Relaxed structures: F-43m GaP(100) on P63mc MgTe(11-20)

4 cells of GaP(100) on 1 of MgTe(11-20), with [01-1] along [0001]; the film is strained by +2.6% and −3.2% in the plane and +0.3% along its normal. The learned potential PET-MAD placed the film on the substrate, for up to three pairs of terminations. DFT then relaxed up to 6 Å on each side of the interface, with the rest of the substrate held and the rest of the film rigid, and the same atoms of each slab alone.

The interface (28 Ga, 16 Mg, 28 P and 16 Te atoms), relaxed in r2SCAN+rVV10:
88
Lattice="7.4361 0 0 0 7.8884 0 0 0 50.4" pbc="T T F"
Te 4.574 1.471 7.633
Te 0.86 6.427 7.636
Mg 7.114 0.871 8.354
Mg 3.399 7.025 8.356
Mg 3.771 2.609 10.019
Mg 0.056 5.284 10.016
Te 0.951 2.617 10.09
Te 4.671 5.275 10.087
Mg 0.02 1.315 12.366
Te 4.665 1.315 12.366
Te 0.947 6.574 12.366
Mg 3.738 6.574 12.366
Te 0.947 2.63 14.643
Mg 3.738 2.63 14.643
Mg 0.02 5.259 14.643
Te 4.665 5.259 14.643
Mg 0.02 1.315 16.92
Te 4.665 1.315 16.92
Te 0.947 6.574 16.92
Mg 3.738 6.574 16.92
Te 1.007 2.705 19.093
Te 4.725 5.181 19.092
Mg 3.797 2.548 19.288
Mg 0.079 5.339 19.288
Mg 0.014 1.392 21.306
Mg 3.73 6.49 21.307
Te 4.71 1.168 21.593
Te 0.991 6.714 21.596
Te 1.319 3.081 23.093
Te 5.036 4.799 23.091
Mg 4.072 2.322 24.15
Mg 0.353 5.555 24.151
Ga 0.648 2.094 25.337
Ga 4.366 5.779 25.339
P 5.968 1.963 26.104
P 2.25 5.91 26.105
P 2.684 1.878 26.283
P 6.402 5.994 26.285
Ga 2.484 3.938 27.525
Ga 6.203 3.933 27.525
Ga 6.204 0.069 27.581
Ga 2.486 7.804 27.582
P 0.626 3.928 28.947
P 4.344 3.943 28.946
P 0.629 0.026 28.982
P 4.348 7.844 28.982
Ga 0.639 1.978 30.295
Ga 4.34 1.955 30.272
Ga 0.622 5.915 30.272
Ga 4.357 5.892 30.295
P 2.49 1.963 31.696
P 6.208 1.963 31.696
P 2.49 5.907 31.696
P 6.208 5.907 31.696
Ga 2.49 3.936 33.018
Ga 6.208 3.936 33.018
Ga 2.49 7.88 33.018
Ga 6.208 7.88 33.018
P 0.631 3.935 34.423
P 4.349 3.935 34.423
P 0.631 7.88 34.423
P 4.349 7.88 34.423
Ga 0.631 1.963 35.744
Ga 4.349 1.963 35.744
Ga 0.631 5.908 35.744
Ga 4.349 5.908 35.744
P 2.49 1.963 37.15
P 6.208 1.963 37.15
P 2.49 5.907 37.15
P 6.208 5.907 37.15
Ga 2.491 3.937 38.467
Ga 6.209 3.937 38.465
Ga 2.491 7.882 38.465
Ga 6.21 7.882 38.467
P 0.63 3.935 39.868
P 4.349 3.935 39.868
P 0.631 7.879 39.868
P 4.349 7.879 39.868
Ga 0.629 1.963 41.215
Ga 4.349 1.964 41.217
Ga 0.631 5.908 41.217
Ga 4.348 5.908 41.215
P 6.21 1.751 42.707
P 2.488 2.178 42.707
P 2.492 5.695 42.707
P 6.207 6.122 42.707
Ga 6.205 3.937 42.797
Ga 2.487 7.881 42.797

The strained slab of F-43m GaP(100) alone (28 Ga and 28 P atoms), relaxed in r2SCAN+rVV10:
56
Lattice="7.4361 0 0 0 7.8884 0 0 0 30.24" pbc="T T F"
Ga 0.627 1.957 6.643
Ga 4.345 5.902 6.643
P 2.803 1.958 6.86
P 5.887 1.958 6.861
P 2.169 5.902 6.861
P 6.521 5.902 6.86
Ga 2.486 3.93 8.282
Ga 6.204 3.93 8.282
Ga 2.486 7.874 8.282
Ga 6.204 7.874 8.282
P 0.627 3.922 9.707
P 4.345 3.937 9.707
P 0.627 7.881 9.707
P 4.345 7.866 9.707
Ga 0.628 1.957 11.029
Ga 4.346 1.957 11.021
Ga 0.628 5.901 11.021
Ga 4.346 5.901 11.029
P 2.487 1.956 12.435
P 6.206 1.956 12.435
P 2.487 5.9 12.435
P 6.206 5.9 12.435
Ga 2.488 3.929 13.757
Ga 6.206 3.929 13.757
Ga 2.488 7.873 13.757
Ga 6.206 7.873 13.757
P 0.628 3.928 15.162
P 4.347 3.928 15.162
P 0.628 7.872 15.162
P 4.347 7.872 15.162
Ga 0.629 1.956 16.483
Ga 4.347 1.956 16.483
Ga 0.629 5.901 16.483
Ga 4.347 5.901 16.483
P 2.487 1.956 17.889
P 6.206 1.956 17.889
P 2.487 5.9 17.889
P 6.206 5.9 17.889
Ga 2.489 3.93 19.206
Ga 6.207 3.93 19.204
Ga 2.489 7.874 19.204
Ga 6.207 7.875 19.206
P 0.628 3.928 20.607
P 4.347 3.928 20.607
P 0.629 7.872 20.607
P 4.346 7.872 20.607
Ga 0.627 1.956 21.954
Ga 4.347 1.957 21.956
Ga 0.629 5.901 21.956
Ga 4.345 5.901 21.954
P 6.207 1.744 23.446
P 2.486 2.171 23.446
P 2.489 5.688 23.446
P 6.204 6.115 23.446
Ga 6.203 3.93 23.536
Ga 2.485 7.874 23.536

The interface (28 Ga, 16 Mg, 28 P and 16 Te atoms), relaxed in r2SCAN+rVV10:
88
Lattice="7.4361 0 0 0 7.8884 0 0 0 50.4" pbc="T T F"
Te 4.574 1.471 6.819
Te 0.86 6.427 6.822
Mg 7.114 0.871 7.539
Mg 3.399 7.025 7.541
Mg 3.771 2.609 9.204
Mg 0.056 5.284 9.202
Te 0.951 2.617 9.275
Te 4.671 5.275 9.272
Mg 0.02 1.315 11.551
Te 4.665 1.315 11.551
Te 0.947 6.574 11.551
Mg 3.738 6.574 11.551
Te 0.947 2.63 13.829
Mg 3.738 2.63 13.829
Mg 0.02 5.259 13.829
Te 4.665 5.259 13.829
Mg 0.02 1.315 16.106
Te 4.665 1.315 16.106
Te 0.947 6.574 16.106
Mg 3.738 6.574 16.106
Mg 3.677 2.679 18.302
Mg 7.399 5.219 18.314
Te 0.895 2.601 18.448
Te 4.612 5.3 18.501
Te 4.663 1.298 20.477
Te 0.965 6.575 20.501
Mg 7.43 1.282 20.792
Mg 3.733 6.576 20.909
Mg 0.005 5.077 22.623
Mg 3.734 2.747 22.658
Te 1.075 2.463 23.167
Te 4.846 5.492 23.475
P 5.287 1.642 24.184
P 1.574 5.983 24.24
Ga 1.144 4.107 25.49
Ga 4.674 7.791 25.462
Ga 4.874 3.402 25.567
Ga 0.965 7.399 25.803
P 2.985 3.713 26.907
P 6.734 3.793 26.917
P 2.92 7.713 27.004
P 6.496 7.668 27.003
Ga 2.983 1.795 28.306
Ga 6.685 1.806 28.252
Ga 2.979 5.686 28.26
Ga 6.679 5.704 28.318
P 1.101 1.773 29.685
P 4.844 1.792 29.703
P 1.123 5.712 29.696
P 4.814 5.707 29.705
Ga 1.108 3.746 31.018
Ga 4.826 3.746 31.018
Ga 1.108 7.69 31.018
Ga 4.826 7.69 31.018
P 2.967 3.746 32.423
P 6.685 3.746 32.423
P 2.967 7.69 32.423
P 6.685 7.69 32.423
Ga 2.967 1.774 33.745
Ga 6.685 1.774 33.745
Ga 2.967 5.718 33.745
Ga 6.685 5.718 33.745
P 1.108 1.774 35.15
P 4.826 1.774 35.15
P 1.108 5.718 35.15
P 4.826 5.718 35.15
Ga 1.108 3.746 36.471
Ga 4.826 3.746 36.471
Ga 1.108 7.69 36.471
Ga 4.826 7.69 36.471
P 2.966 3.744 37.88
P 6.684 3.745 37.859
P 2.966 7.689 37.859
P 6.684 7.688 37.88
Ga 2.968 1.752 39.189
Ga 6.688 1.793 39.186
Ga 2.97 5.737 39.186
Ga 6.686 5.697 39.189
P 1.107 1.775 40.612
P 4.828 1.774 40.611
P 1.11 5.718 40.611
P 4.825 5.72 40.612
Ga 1.533 3.747 41.87
Ga 4.405 3.747 41.867
Ga 0.687 7.691 41.867
Ga 5.251 7.691 41.87
P 2.972 3.73 43.581
P 6.69 7.674 43.581

The strained slab of F-43m GaP(100) alone (28 Ga and 28 P atoms), relaxed in r2SCAN+rVV10:
56
Lattice="7.4361 0 0 0 7.8884 0 0 0 33.6" pbc="T T F"
P 4.758 1.766 6.974
P 1.038 5.71 6.975
Ga 4.848 0.312 8.648
Ga 4.848 3.218 8.649
Ga 1.129 4.256 8.648
Ga 1.13 7.162 8.649
P 2.989 3.746 9.976
P 6.707 3.728 9.976
P 2.99 7.672 9.976
P 6.707 7.69 9.976
Ga 2.959 1.765 11.308
Ga 6.723 1.765 11.324
Ga 3.005 5.709 11.324
Ga 6.677 5.709 11.309
P 1.127 1.764 12.737
P 4.838 1.764 12.715
P 1.12 5.708 12.716
P 4.845 5.708 12.737
Ga 1.124 3.736 14.045
Ga 4.842 3.736 14.045
Ga 1.124 7.68 14.045
Ga 4.842 7.68 14.045
P 2.983 3.736 15.45
P 6.701 3.736 15.45
P 2.983 7.68 15.45
P 6.701 7.68 15.45
Ga 2.983 1.764 16.771
Ga 6.701 1.764 16.771
Ga 2.983 5.708 16.771
Ga 6.701 5.708 16.771
P 1.124 1.764 18.177
P 4.842 1.764 18.177
P 1.124 5.708 18.177
P 4.842 5.708 18.177
Ga 1.124 3.736 19.498
Ga 4.842 3.736 19.498
Ga 1.124 7.68 19.498
Ga 4.842 7.68 19.498
P 2.982 3.734 20.906
P 6.7 3.735 20.886
P 2.982 7.679 20.886
P 6.7 7.678 20.906
Ga 2.984 1.742 22.215
Ga 6.704 1.783 22.213
Ga 2.986 5.728 22.213
Ga 6.702 5.687 22.215
P 1.123 1.765 23.639
P 4.844 1.764 23.638
P 1.126 5.708 23.638
P 4.841 5.709 23.639
Ga 1.549 3.737 24.896
Ga 4.421 3.737 24.893
Ga 0.703 7.681 24.893
Ga 5.267 7.681 24.896
P 2.988 3.72 26.608
P 6.706 7.664 26.608
